Relaxed structures from a DFT study of Zr at the coincidence interface of Cu(111) with Ru(0001)

They can include metastable forms and reference structures, such as a clean host or a free molecule. Learned potentials proposed many of the starting structures, and made any amorphous part.

A periodic cell (Cu90Ru48Zr), relaxed in r2SCAN with the first 25 atoms held:
139
Lattice="8.8487 2.1895 0 -6.3205 6.5684 0 0 0 23.3596" pbc="T T T"
Ru 1.865 1.82 19.224
Ru -0.64 2.51 19.224
Ru 6.286 2.876 19.211
Ru 3.736 3.631 19.201
Ru 1.248 4.398 19.211
Ru -1.245 5.075 19.206
Ru 5.706 5.415 19.201
Ru -3.764 5.81 19.211
Ru 3.176 6.228 19.201
Ru -6.305 6.564 19.224
Ru 0.625 6.946 19.206
Ru -1.931 7.631 19.206
Cu 0.414 1.442 21.442
Cu 3.009 1.428 21.478
Cu 5.542 1.465 21.459
Cu 1.751 3.516 21.503
Cu -0.872 3.696 21.478
Cu 6.797 3.752 21.503
Cu 0.398 5.747 21.459
Cu -4.779 5.815 21.503
Cu -2.171 5.871 21.459
Cu 1.633 7.959 21.478
Cu 4.341 3.645 21.597
Cu -3.459 3.742 21.597
Cu 2.886 5.696 21.597
Cu 1.666 0.771 0.166
Cu 0.377 2.93 0.169
Cu 2.947 2.936 0.216
Cu 5.507 2.927 0.231
Cu 8 2.923 0.171
Cu -2.14 2.956 0.212
Cu -0.896 5.135 0.183
Cu 1.626 5.088 0.228
Cu -3.415 5.177 0.222
Cu -2.109 7.336 0.186
Cu 0.403 7.287 0.186
Cu 2.91 7.299 0.215
Cu 4.19 5.127 0.273
Cu -0.888 2.231 2.242
Cu 1.64 2.248 2.244
Cu -5.924 6.622 2.241
Cu -0.879 6.617 2.249
Cu 4.186 2.244 2.263
Cu 6.725 2.222 2.256
Cu -2.158 4.433 2.259
Cu 0.359 4.419 2.255
Cu 2.903 4.425 2.283
Cu 5.445 4.422 2.283
Cu -3.406 6.641 2.25
Cu 1.649 6.606 2.266
Cu 4.175 6.625 2.28
Cu 0.362 1.548 4.297
Cu 5.434 1.536 4.308
Cu 2.895 1.552 4.304
Cu -3.426 3.726 4.326
Cu -0.907 3.724 4.311
Cu 1.622 3.733 4.319
Cu 4.16 3.729 4.331
Cu 6.693 3.714 4.314
Cu -4.679 5.929 4.311
Cu -2.159 5.921 4.302
Cu 0.371 5.915 4.311
Cu 2.902 5.919 4.333
Cu 1.655 8.107 4.307
Cu 1.605 0.866 6.344
Cu -2.177 7.411 6.345
Cu 0.386 7.413 6.344
Cu -2.18 3.001 6.364
Cu 0.336 3.045 6.375
Cu 2.867 3.041 6.376
Cu 5.406 3.013 6.378
Cu 7.948 3.029 6.371
Cu -3.429 5.215 6.362
Cu -0.908 5.221 6.356
Cu 1.625 5.228 6.385
Cu 4.152 5.21 6.397
Cu 2.913 7.416 6.381
Cu 0.343 0.158 8.439
Cu -0.927 2.315 8.448
Cu 4.078 2.318 8.414
Cu 6.676 2.332 8.42
Cu 1.553 2.373 8.432
Cu -2.172 4.466 8.392
Cu 0.344 4.568 8.442
Cu -3.494 6.72 8.37
Cu -0.892 6.743 8.365
Cu 1.668 6.743 8.43
Cu 2.867 4.53 8.464
Cu 5.387 4.46 8.456
Cu 4.178 6.686 8.454
Cu 5.32 1.799 10.419
Cu 2.685 1.642 10.453
Cu -3.43 3.651 10.511
Cu -0.761 3.761 10.485
Cu -4.846 5.899 10.477
Cu 0.455 6.171 10.455
Cu 1.518 8.284 10.543
Cu 0.323 1.568 10.565
Cu 4.02 3.781 10.573
Cu 1.599 3.909 10.555
Cu 6.68 3.859 10.553
Zr -2.189 5.987 10.642
Cu 2.91 6.001 10.572
Ru 3.437 2.144 12.8
Ru 0.846 2.858 12.799
Ru 7.818 3.23 12.807
Ru -1.721 3.604 12.801
Ru 5.297 3.977 12.807
Ru 2.752 4.685 12.829
Ru 0.19 5.374 12.806
Ru 4.627 6.575 12.799
Ru -4.811 6.921 12.787
Ru 2.118 7.235 12.8
Ru -0.383 7.946 12.8
Ru -2.311 6.172 13.031
Ru 1.908 1.795 14.935
Ru -0.625 2.514 14.93
Ru 6.325 2.885 14.922
Ru 3.801 3.62 14.945
Ru 1.274 4.334 14.946
Ru 5.681 5.438 14.937
Ru 0.643 6.885 14.919
Ru 2.536 8.716 14.925
Ru -1.244 5.044 14.992
Ru -3.815 5.796 15.005
Ru 3.164 6.166 14.95
Ru -1.879 7.658 14.994
Ru 3.363 2.168 17.111
Ru 0.838 2.895 17.097
Ru 7.793 3.25 17.089
Ru -1.687 3.607 17.107
Ru 5.263 3.977 17.11
Ru 2.735 4.724 17.113
Ru 0.217 5.453 17.089
Ru -2.31 6.176 17.093
Ru 4.641 6.532 17.125
Ru -4.848 6.915 17.11
Ru 2.107 7.275 17.093
Ru -0.411 7.997 17.086

A periodic cell (Cu90Ru48Zr), relaxed in r2SCAN with the first 25 atoms held:
139
Lattice="8.8487 2.1895 0 -6.3205 6.5684 0 0 0 23.3596" pbc="T T T"
Ru 1.865 1.82 19.224
Ru -0.64 2.51 19.224
Ru 6.286 2.876 19.211
Ru 3.736 3.631 19.201
Ru 1.248 4.398 19.211
Ru -1.245 5.075 19.206
Ru 5.706 5.415 19.201
Ru -3.764 5.81 19.211
Ru 3.176 6.228 19.201
Ru -6.305 6.564 19.224
Ru 0.625 6.946 19.206
Ru -1.931 7.631 19.206
Cu 0.414 1.442 21.442
Cu 3.009 1.428 21.478
Cu 5.542 1.465 21.459
Cu 1.751 3.516 21.503
Cu -0.872 3.696 21.478
Cu 6.797 3.752 21.503
Cu 0.398 5.747 21.459
Cu -4.779 5.815 21.503
Cu -2.171 5.871 21.459
Cu 1.633 7.959 21.478
Cu 4.341 3.645 21.597
Cu -3.459 3.742 21.597
Cu 2.886 5.696 21.597
Cu 1.724 0.673 0.167
Cu 0.433 2.835 0.171
Cu 3.003 2.839 0.212
Cu 5.564 2.837 0.217
Cu 8.059 2.829 0.166
Cu -2.08 2.866 0.217
Cu -0.836 5.042 0.19
Cu 1.682 4.99 0.225
Cu -3.35 5.084 0.236
Cu -2.051 7.242 0.184
Cu 0.462 7.194 0.182
Cu 2.974 7.205 0.215
Cu 4.248 5.034 0.272
Cu -0.773 2.046 2.244
Cu 6.834 2.047 2.248
Cu 1.754 2.06 2.24
Cu -5.812 6.438 2.242
Cu -0.767 6.438 2.249
Cu 4.301 2.068 2.255
Cu 0.473 4.235 2.256
Cu 3.013 4.244 2.276
Cu 5.558 4.245 2.281
Cu -2.041 4.253 2.269
Cu 1.76 6.425 2.258
Cu 4.291 6.445 2.284
Cu -3.29 6.463 2.263
Cu 0.541 1.266 4.302
Cu 3.075 1.289 4.309
Cu -0.736 3.45 4.316
Cu -3.255 3.465 4.337
Cu 1.789 3.451 4.305
Cu 4.322 3.473 4.322
Cu 6.86 3.459 4.316
Cu 0.531 5.647 4.302
Cu -4.508 5.661 4.317
Cu -1.989 5.657 4.317
Cu 3.064 5.654 4.321
Cu -0.722 7.847 4.304
Cu 1.81 7.841 4.3
Cu 1.83 4.846 6.336
Cu 0.583 7.059 6.34
Cu 1.875 0.502 6.357
Cu 0.568 2.649 6.37
Cu -1.958 2.668 6.394
Cu 3.097 2.688 6.379
Cu 5.616 2.697 6.357
Cu 8.166 2.676 6.364
Cu -0.689 4.85 6.362
Cu -3.202 4.874 6.389
Cu 4.359 4.883 6.395
Cu -1.934 7.065 6.369
Cu 3.12 7.07 6.355
Cu 1.904 6.252 8.347
Cu 4.384 1.909 8.421
Cu 6.891 1.912 8.379
Cu 0.612 4.021 8.397
Cu 3.127 4.089 8.443
Cu -0.609 6.242 8.396
Cu -5.647 6.311 8.393
Cu -3.112 6.282 8.448
Cu -0.671 1.859 8.473
Cu 1.893 1.897 8.458
Cu -1.905 4.059 8.455
Cu 5.626 4.108 8.46
Cu 4.422 6.316 8.451
Cu 0.755 5.355 10.384
Cu -0.762 7.574 10.411
Cu 3.131 1.073 10.548
Cu 0.652 1.257 10.536
Cu 4.4 3.223 10.545
Cu -0.594 3.263 10.55
Cu 6.782 3.361 10.518
Cu -1.744 5.391 10.531
Cu 3.332 5.482 10.482
Cu -4.27 5.553 10.519
Cu -3.125 3.348 10.589
Cu 2.003 3.324 10.563
Zr 1.904 7.726 10.631
Ru -1.025 1.108 12.81
Ru 5.905 1.508 12.826
Ru 3.349 2.221 12.814
Ru 0.809 2.93 12.805
Ru -1.716 3.678 12.827
Ru 5.272 4.038 12.817
Ru 2.694 4.737 12.809
Ru 0.16 5.518 12.803
Ru -2.369 6.257 12.806
Ru 4.581 6.555 12.806
Ru -4.858 6.921 12.788
Ru 2.094 7.283 13.004
Ru 4.4 1.105 14.923
Ru 1.873 1.833 14.93
Ru 6.31 2.933 14.941
Ru 3.778 3.661 14.931
Ru 1.237 4.387 14.922
Ru -1.293 5.117 14.925
Ru -3.81 5.836 14.938
Ru -0.005 0.024 14.993
Ru -0.651 2.565 14.958
Ru 5.671 5.472 14.957
Ru 3.163 6.188 15.01
Ru 0.59 6.935 14.979
Ru 5.876 1.455 17.089
Ru 3.355 2.184 17.088
Ru 0.829 2.918 17.097
Ru 7.777 3.276 17.115
Ru -1.695 3.643 17.101
Ru 5.248 3.998 17.113
Ru 2.718 4.732 17.118
Ru 0.191 5.466 17.086
Ru -2.322 6.198 17.075
Ru 4.641 6.561 17.126
Ru -4.843 6.928 17.11
Ru 2.093 7.295 17.111

A periodic cell (Cu90Ru48Zr), relaxed in r2SCAN with the first 25 atoms held:
139
Lattice="8.8487 2.1895 0 -6.3205 6.5684 0 0 0 23.3596" pbc="T T T"
Ru 1.865 1.82 19.224
Ru -0.64 2.51 19.224
Ru 6.286 2.876 19.211
Ru 3.736 3.631 19.201
Ru 1.248 4.398 19.211
Ru -1.245 5.075 19.206
Ru 5.706 5.415 19.201
Ru -3.764 5.81 19.211
Ru 3.176 6.228 19.201
Ru -6.305 6.564 19.224
Ru 0.625 6.946 19.206
Ru -1.931 7.631 19.206
Cu 0.414 1.442 21.442
Cu 3.009 1.428 21.478
Cu 5.542 1.465 21.459
Cu 1.751 3.516 21.503
Cu -0.872 3.696 21.478
Cu 6.797 3.752 21.503
Cu 0.398 5.747 21.459
Cu -4.779 5.815 21.503
Cu -2.171 5.871 21.459
Cu 1.633 7.959 21.478
Cu 4.341 3.645 21.597
Cu -3.459 3.742 21.597
Cu 2.886 5.696 21.597
Cu 1.686 0.73 0.17
Cu -2.119 2.915 0.215
Cu 0.396 2.888 0.17
Cu 2.966 2.893 0.216
Cu 5.525 2.886 0.222
Cu 8.021 2.882 0.169
Cu 1.646 5.044 0.226
Cu -3.392 5.137 0.227
Cu -0.875 5.092 0.181
Cu 0.425 7.246 0.182
Cu -2.09 7.295 0.183
Cu 2.935 7.26 0.212
Cu 4.209 5.086 0.274
Cu -0.844 2.147 2.246
Cu 6.761 2.146 2.245
Cu -5.883 6.543 2.247
Cu -0.839 6.534 2.237
Cu 1.679 2.168 2.251
Cu 4.223 2.166 2.26
Cu 0.401 4.337 2.255
Cu 2.941 4.346 2.284
Cu 5.484 4.341 2.279
Cu -2.113 4.352 2.259
Cu 1.694 6.53 2.253
Cu 4.218 6.549 2.282
Cu -3.365 6.565 2.256
Cu 0.432 1.425 4.322
Cu 2.953 1.438 4.319
Cu 5.488 1.413 4.289
Cu -3.361 3.608 4.321
Cu -0.839 3.598 4.31
Cu 1.681 3.614 4.329
Cu 4.214 3.613 4.325
Cu 6.753 3.6 4.314
Cu -4.616 5.817 4.317
Cu -2.096 5.803 4.299
Cu 0.439 5.801 4.289
Cu 2.961 5.808 4.325
Cu 1.703 7.998 4.296
Cu 5.478 2.848 6.339
Cu -0.804 5.061 6.317
Cu 0.451 7.26 6.33
Cu 2.971 7.284 6.348
Cu 1.705 0.702 6.398
Cu -2.092 2.854 6.368
Cu 0.426 2.871 6.406
Cu 2.945 2.891 6.396
Cu 8.025 2.883 6.389
Cu -3.347 5.064 6.358
Cu 1.71 5.074 6.38
Cu 4.225 5.065 6.376
Cu -2.102 7.251 6.35
Cu -0.8 6.519 8.332
Cu 4.18 2.119 8.408
Cu 6.747 2.129 8.399
Cu -2.032 4.319 8.356
Cu 0.477 4.339 8.431
Cu 5.483 4.267 8.387
Cu -3.352 6.48 8.446
Cu 4.222 6.537 8.396
Cu 1.733 6.56 8.394
Cu -0.848 2.141 8.517
Cu 1.691 2.148 8.498
Cu 2.989 4.36 8.487
Cu -5.876 6.55 8.459
Cu 5.404 1.378 10.398
Cu -1.939 5.777 10.388
Cu 0.492 5.898 10.405
Cu 2.903 1.249 10.543
Cu 6.71 3.456 10.534
Cu -4.711 5.783 10.544
Cu 1.654 8.036 10.496
Cu 0.415 1.434 10.598
Cu 4.16 3.447 10.552
Cu 1.796 3.613 10.56
Cu -0.602 3.664 10.555
Cu 2.894 5.859 10.555
Zr -3.294 3.541 10.655
Ru 1.47 0.375 12.824
Ru 3.386 2.182 12.829
Ru 0.815 2.889 12.82
Ru 7.82 3.247 12.821
Ru 5.282 3.964 12.829
Ru 2.746 4.688 12.821
Ru 0.194 5.417 12.831
Ru -2.353 6.2 12.812
Ru 2.107 7.249 12.837
Ru -0.39 8.008 12.829
Ru -1.672 3.64 12.856
Ru 4.572 6.59 12.856
Ru 1.258 4.356 14.941
Ru -1.282 5.095 14.929
Ru 0.631 6.907 14.919
Ru -1.897 7.653 14.921
Ru 1.895 1.809 14.95
Ru -0.639 2.525 14.966
Ru 6.323 2.898 14.95
Ru 3.787 3.638 14.959
Ru 5.677 5.447 14.955
Ru -3.793 5.823 14.968
Ru 3.153 6.17 14.984
Ru 2.53 8.731 14.953
Ru 3.365 2.167 17.099
Ru 0.836 2.905 17.101
Ru 7.786 3.257 17.105
Ru -1.689 3.628 17.103
Ru 5.258 3.985 17.12
Ru 2.728 4.728 17.123
Ru 0.201 5.461 17.077
Ru -2.312 6.185 17.085
Ru 4.64 6.548 17.119
Ru -4.846 6.916 17.106
Ru 2.097 7.282 17.104
Ru -0.43 7.998 17.078

A periodic cell (Cu90Ru48Zr), relaxed in r2SCAN with the first 25 atoms held:
139
Lattice="8.8487 2.1895 0 -6.3205 6.5684 0 0 0 23.3596" pbc="T T T"
Ru 1.865 1.82 19.224
Ru -0.64 2.51 19.224
Ru 6.286 2.876 19.211
Ru 3.736 3.631 19.201
Ru 1.248 4.398 19.211
Ru -1.245 5.075 19.206
Ru 5.706 5.415 19.201
Ru -3.764 5.81 19.211
Ru 3.176 6.228 19.201
Ru -6.305 6.564 19.224
Ru 0.625 6.946 19.206
Ru -1.931 7.631 19.206
Cu 0.414 1.442 21.442
Cu 3.009 1.428 21.478
Cu 5.542 1.465 21.459
Cu 1.751 3.516 21.503
Cu -0.872 3.696 21.478
Cu 6.797 3.752 21.503
Cu 0.398 5.747 21.459
Cu -4.779 5.815 21.503
Cu -2.171 5.871 21.459
Cu 1.633 7.959 21.478
Cu 4.341 3.645 21.597
Cu -3.459 3.742 21.597
Cu 2.886 5.696 21.597
Cu 1.694 0.762 0.166
Cu -2.108 2.948 0.213
Cu 0.405 2.922 0.17
Cu 2.974 2.927 0.214
Cu 5.538 2.919 0.225
Cu 8.031 2.915 0.167
Cu -0.866 5.127 0.185
Cu 1.653 5.079 0.231
Cu -3.385 5.167 0.224
Cu -2.079 7.326 0.18
Cu 0.432 7.278 0.185
Cu 2.94 7.29 0.216
Cu 4.216 5.118 0.27
Cu -0.827 2.213 2.248
Cu 1.696 2.232 2.245
Cu 6.786 2.211 2.246
Cu -5.867 6.605 2.242
Cu -3.347 6.624 2.248
Cu -0.823 6.6 2.247
Cu 4.243 2.225 2.251
Cu -2.099 4.415 2.26
Cu 0.415 4.402 2.262
Cu 2.956 4.408 2.283
Cu 5.5 4.408 2.273
Cu 1.704 6.59 2.265
Cu 4.232 6.607 2.28
Cu 0.456 1.522 4.308
Cu 2.982 1.525 4.3
Cu 5.528 1.518 4.289
Cu -3.34 3.698 4.326
Cu -0.821 3.697 4.324
Cu 1.702 3.708 4.326
Cu 4.241 3.696 4.312
Cu 6.774 3.703 4.307
Cu -4.593 5.902 4.307
Cu -2.072 5.894 4.3
Cu 0.451 5.89 4.316
Cu 2.98 5.894 4.328
Cu 1.736 8.087 4.304
Cu -2.039 7.386 6.314
Cu 0.496 7.385 6.35
Cu 1.736 0.818 6.356
Cu -2.071 2.987 6.398
Cu 0.451 3.002 6.398
Cu 2.971 3.001 6.369
Cu 5.523 2.995 6.357
Cu 8.048 3.016 6.351
Cu -3.314 5.179 6.357
Cu -0.8 5.181 6.371
Cu 1.726 5.194 6.391
Cu 4.252 5.158 6.363
Cu 3.015 7.384 6.365
Cu 0.464 0.14 8.396
Cu 4.244 2.3 8.373
Cu 6.795 2.31 8.402
Cu 4.296 6.609 8.389
Cu -3.266 6.675 8.351
Cu -0.737 6.686 8.36
Cu 1.805 6.709 8.444
Cu -0.802 2.301 8.488
Cu 1.712 2.287 8.457
Cu 5.516 4.448 8.459
Cu -2.05 4.459 8.453
Cu 0.485 4.5 8.459
Cu 2.988 4.471 8.453
Cu 3.001 1.585 10.43
Cu 5.436 1.621 10.397
Cu -1.84 5.948 10.406
Cu 4.211 3.75 10.547
Cu 6.755 3.743 10.548
Cu 0.588 6.07 10.472
Cu 1.624 8.227 10.505
Cu 0.415 1.605 10.59
Cu -3.178 3.635 10.568
Cu 1.751 3.742 10.559
Cu -0.664 3.821 10.555
Zr -4.523 5.873 10.628
Cu 3.005 5.869 10.561
Ru 3.395 2.183 12.827
Ru 0.826 2.889 12.828
Ru 7.813 3.225 12.815
Ru -1.709 3.599 12.836
Ru 5.296 3.987 12.831
Ru 2.735 4.675 12.84
Ru 0.178 5.399 12.833
Ru -2.337 6.184 12.832
Ru 4.61 6.497 12.835
Ru 2.114 7.229 12.8
Ru -0.384 7.966 12.821
Ru 1.45 0.399 12.87
Ru -0.639 2.518 14.948
Ru 6.317 2.882 14.927
Ru 1.261 4.352 14.948
Ru -1.281 5.072 14.925
Ru -3.8 5.8 14.949
Ru 0.628 6.896 14.935
Ru -1.903 7.637 14.909
Ru 1.9 1.809 14.977
Ru 3.791 3.628 14.96
Ru 5.681 5.434 14.981
Ru 3.154 6.172 14.97
Ru 2.52 8.712 14.963
Ru 3.369 2.162 17.105
Ru 0.832 2.901 17.104
Ru 7.785 3.253 17.104
Ru -1.687 3.623 17.102
Ru 5.258 3.974 17.117
Ru 2.729 4.726 17.119
Ru 0.199 5.454 17.076
Ru -2.315 6.18 17.085
Ru 4.639 6.544 17.123
Ru -4.844 6.908 17.107
Ru 2.099 7.274 17.109
Ru -0.431 7.996 17.073

A periodic cell (Cu90Ru48Zr), relaxed in r2SCAN with the first 25 atoms held:
139
Lattice="8.8487 2.1895 0 -6.3205 6.5684 0 0 0 23.3596" pbc="T T T"
Ru 1.865 1.82 19.224
Ru -0.64 2.51 19.224
Ru 6.286 2.876 19.211
Ru 3.736 3.631 19.201
Ru 1.248 4.398 19.211
Ru -1.245 5.075 19.206
Ru 5.706 5.415 19.201
Ru -3.764 5.81 19.211
Ru 3.176 6.228 19.201
Ru -6.305 6.564 19.224
Ru 0.625 6.946 19.206
Ru -1.931 7.631 19.206
Cu 0.414 1.442 21.442
Cu 3.009 1.428 21.478
Cu 5.542 1.465 21.459
Cu 1.751 3.516 21.503
Cu -0.872 3.696 21.478
Cu 6.797 3.752 21.503
Cu 0.398 5.747 21.459
Cu -4.779 5.815 21.503
Cu -2.171 5.871 21.459
Cu 1.633 7.959 21.478
Cu 4.341 3.645 21.597
Cu -3.459 3.742 21.597
Cu 2.886 5.696 21.597
Cu 1.685 0.738 0.168
Cu -2.118 2.927 0.211
Cu 0.395 2.898 0.168
Cu 2.967 2.901 0.212
Cu 5.526 2.895 0.225
Cu 8.019 2.891 0.168
Cu -3.393 5.146 0.225
Cu -0.876 5.104 0.183
Cu 1.645 5.054 0.226
Cu -2.09 7.305 0.184
Cu 0.423 7.256 0.183
Cu 2.93 7.268 0.212
Cu 4.21 5.095 0.271
Cu -0.846 2.167 2.241
Cu 1.678 2.186 2.241
Cu -5.888 6.559 2.242
Cu -0.842 6.557 2.246
Cu 4.224 2.184 2.26
Cu 6.762 2.163 2.252
Cu -2.117 4.374 2.261
Cu 0.398 4.358 2.253
Cu 2.941 4.36 2.274
Cu 5.487 4.364 2.273
Cu 1.685 6.545 2.26
Cu -3.368 6.581 2.252
Cu 4.212 6.568 2.274
Cu 5.489 1.449 4.306
Cu 0.428 1.452 4.301
Cu 2.954 1.463 4.305
Cu -3.372 3.643 4.315
Cu -0.846 3.632 4.307
Cu 1.681 3.641 4.312
Cu 4.226 3.645 4.314
Cu 6.753 3.631 4.311
Cu -4.623 5.839 4.311
Cu -2.103 5.834 4.307
Cu 0.423 5.826 4.308
Cu 2.956 5.822 4.316
Cu 1.703 8.015 4.305
Cu 2.967 2.935 6.348
Cu 1.699 0.733 6.361
Cu -2.117 2.907 6.35
Cu 0.424 2.911 6.362
Cu 5.492 2.912 6.369
Cu 8.026 2.908 6.362
Cu -3.359 5.103 6.372
Cu -0.837 5.093 6.355
Cu 1.693 5.102 6.373
Cu 4.224 5.102 6.389
Cu -2.099 7.3 6.353
Cu 0.445 7.293 6.354
Cu 2.977 7.277 6.351
Cu -0.866 2.201 8.399
Cu 1.732 2.213 8.397
Cu 4.211 2.202 8.403
Cu 6.762 2.204 8.419
Cu -2.095 4.352 8.412
Cu 0.448 4.368 8.425
Cu -5.874 6.523 8.399
Cu -3.368 6.555 8.417
Cu -0.824 6.566 8.365
Cu 1.725 6.574 8.412
Cu 2.967 4.4 8.459
Cu 5.468 4.365 8.458
Cu 4.249 6.547 8.459
Cu 5.416 1.448 10.405
Cu -2.022 5.786 10.411
Cu 0.465 5.923 10.42
Cu 3.035 1.339 10.485
Cu 6.607 3.619 10.547
Cu -0.758 3.769 10.502
Cu 1.739 3.793 10.549
Cu -4.505 5.724 10.549
Cu 1.566 8.03 10.496
Zr 0.437 1.456 10.636
Cu -3.287 3.576 10.571
Cu 4.126 3.627 10.569
Cu 2.999 5.931 10.575
Ru 3.377 2.191 12.818
Ru 0.819 2.924 12.833
Ru 7.782 3.221 12.829
Ru -1.713 3.61 12.82
Ru 5.285 3.995 12.834
Ru 2.735 4.699 12.833
Ru 0.195 5.419 12.839
Ru -2.34 6.197 12.841
Ru 4.616 6.553 12.834
Ru -4.813 6.911 12.836
Ru 2.123 7.249 12.819
Ru -0.396 8.003 12.837
Ru -1.274 5.078 14.915
Ru 0.635 6.909 14.915
Ru -1.904 7.647 14.912
Ru 1.892 1.809 14.953
Ru -0.643 2.526 14.953
Ru 6.308 2.897 14.97
Ru 3.783 3.633 14.959
Ru 1.266 4.362 14.974
Ru 5.679 5.443 14.96
Ru -3.795 5.807 14.974
Ru 3.164 6.18 14.963
Ru 2.53 8.73 14.954
Ru 3.365 2.165 17.103
Ru 0.834 2.902 17.107
Ru 7.788 3.257 17.107
Ru -1.687 3.628 17.104
Ru 5.255 3.985 17.118
Ru 2.731 4.732 17.118
Ru 0.198 5.463 17.076
Ru -2.31 6.184 17.079
Ru 4.639 6.545 17.12
Ru -4.845 6.914 17.108
Ru 2.098 7.28 17.104
Ru -0.432 7.995 17.078

A periodic cell (Cu90Ru48Zr), relaxed in r2SCAN with the first 25 atoms held:
139
Lattice="8.8487 2.1895 0 -6.3205 6.5684 0 0 0 23.3596" pbc="T T T"
Ru 1.865 1.82 19.224
Ru -0.64 2.51 19.224
Ru 6.286 2.876 19.211
Ru 3.736 3.631 19.201
Ru 1.248 4.398 19.211
Ru -1.245 5.075 19.206
Ru 5.706 5.415 19.201
Ru -3.764 5.81 19.211
Ru 3.176 6.228 19.201
Ru -6.305 6.564 19.224
Ru 0.625 6.946 19.206
Ru -1.931 7.631 19.206
Cu 0.414 1.442 21.442
Cu 3.009 1.428 21.478
Cu 5.542 1.465 21.459
Cu 1.751 3.516 21.503
Cu -0.872 3.696 21.478
Cu 6.797 3.752 21.503
Cu 0.398 5.747 21.459
Cu -4.779 5.815 21.503
Cu -2.171 5.871 21.459
Cu 1.633 7.959 21.478
Cu 4.341 3.645 21.597
Cu -3.459 3.742 21.597
Cu 2.886 5.696 21.597
Cu 1.685 0.74 0.166
Cu -2.119 2.928 0.217
Cu 0.394 2.899 0.169
Cu 2.965 2.9 0.208
Cu 5.53 2.899 0.22
Cu 8.019 2.894 0.168
Cu -3.394 5.146 0.225
Cu -0.877 5.105 0.185
Cu 1.642 5.055 0.228
Cu -2.09 7.305 0.186
Cu 0.422 7.257 0.183
Cu 2.93 7.268 0.213
Cu 4.205 5.098 0.266
Cu -0.85 2.173 2.246
Cu 1.677 2.187 2.242
Cu 4.232 2.191 2.248
Cu -5.889 6.563 2.238
Cu 6.761 2.168 2.25
Cu -2.119 4.376 2.267
Cu 0.394 4.36 2.261
Cu 2.937 4.354 2.269
Cu 5.473 4.372 2.27
Cu 1.682 6.546 2.258
Cu -3.366 6.583 2.251
Cu -0.843 6.559 2.25
Cu 4.212 6.567 2.278
Cu 0.423 1.456 4.299
Cu 2.972 1.475 4.28
Cu 5.494 1.456 4.307
Cu -3.375 3.648 4.335
Cu -0.853 3.636 4.326
Cu 1.67 3.636 4.321
Cu 4.213 3.645 4.327
Cu 6.729 3.65 4.291
Cu -4.624 5.842 4.303
Cu -2.105 5.838 4.316
Cu 0.42 5.828 4.315
Cu 2.949 5.808 4.296
Cu 1.7 8.019 4.295
Cu 1.737 0.757 6.321
Cu 7.982 2.936 6.326
Cu 2.969 7.254 6.316
Cu -2.119 2.914 6.388
Cu 0.411 2.897 6.401
Cu 2.945 2.933 6.374
Cu 5.473 2.92 6.372
Cu -3.373 5.115 6.392
Cu -0.84 5.101 6.368
Cu 1.68 5.088 6.37
Cu 4.216 5.097 6.391
Cu -2.081 7.31 6.353
Cu 0.454 7.309 6.366
Cu 4.151 2.219 8.422
Cu -2.088 4.37 8.435
Cu 0.412 4.38 8.447
Cu 1.696 6.5 8.415
Cu -3.249 6.581 8.435
Cu -0.797 6.572 8.388
Cu -0.903 2.237 8.492
Cu 6.654 2.174 8.451
Cu 1.693 2.303 8.481
Cu 5.472 4.337 8.47
Cu 2.968 4.424 8.474
Cu 4.316 6.495 8.483
Zr -5.864 6.558 8.524
Cu -1.983 5.75 10.442
Cu 0.479 5.977 10.45
Cu 2.841 1.372 10.505
Cu 5.291 1.47 10.453
Cu -0.703 3.686 10.544
Cu -3.29 3.597 10.585
Cu 1.725 3.738 10.57
Cu 4.133 3.656 10.572
Cu 6.681 3.682 10.555
Cu -4.475 5.751 10.641
Cu 2.968 5.97 10.573
Cu 1.51 8.15 10.632
Cu 0.394 1.511 10.668
Ru 1.467 0.373 12.828
Ru 3.4 2.189 12.822
Ru 0.83 2.892 12.843
Ru 7.814 3.244 12.83
Ru -1.716 3.626 12.833
Ru 5.291 4 12.828
Ru 2.741 4.696 12.827
Ru 0.186 5.407 12.838
Ru -2.345 6.212 12.842
Ru -0.378 7.997 12.844
Ru 4.612 6.543 12.857
Ru 2.118 7.235 12.851
Ru 1.898 1.809 14.945
Ru -0.64 2.53 14.95
Ru 6.316 2.897 14.944
Ru 1.265 4.356 14.948
Ru -1.277 5.085 14.924
Ru -3.798 5.815 14.946
Ru 0.635 6.903 14.928
Ru -1.898 7.649 14.925
Ru 3.79 3.633 14.963
Ru 5.677 5.447 14.961
Ru 3.164 6.173 14.98
Ru 2.528 8.73 14.953
Ru 3.365 2.166 17.102
Ru 0.835 2.902 17.101
Ru 7.787 3.258 17.1
Ru -1.687 3.627 17.102
Ru 5.259 3.983 17.12
Ru 2.728 4.729 17.12
Ru 0.2 5.458 17.08
Ru -2.314 6.185 17.081
Ru 4.641 6.548 17.122
Ru -4.843 6.914 17.104
Ru 2.1 7.28 17.104
Ru -0.429 7.999 17.081
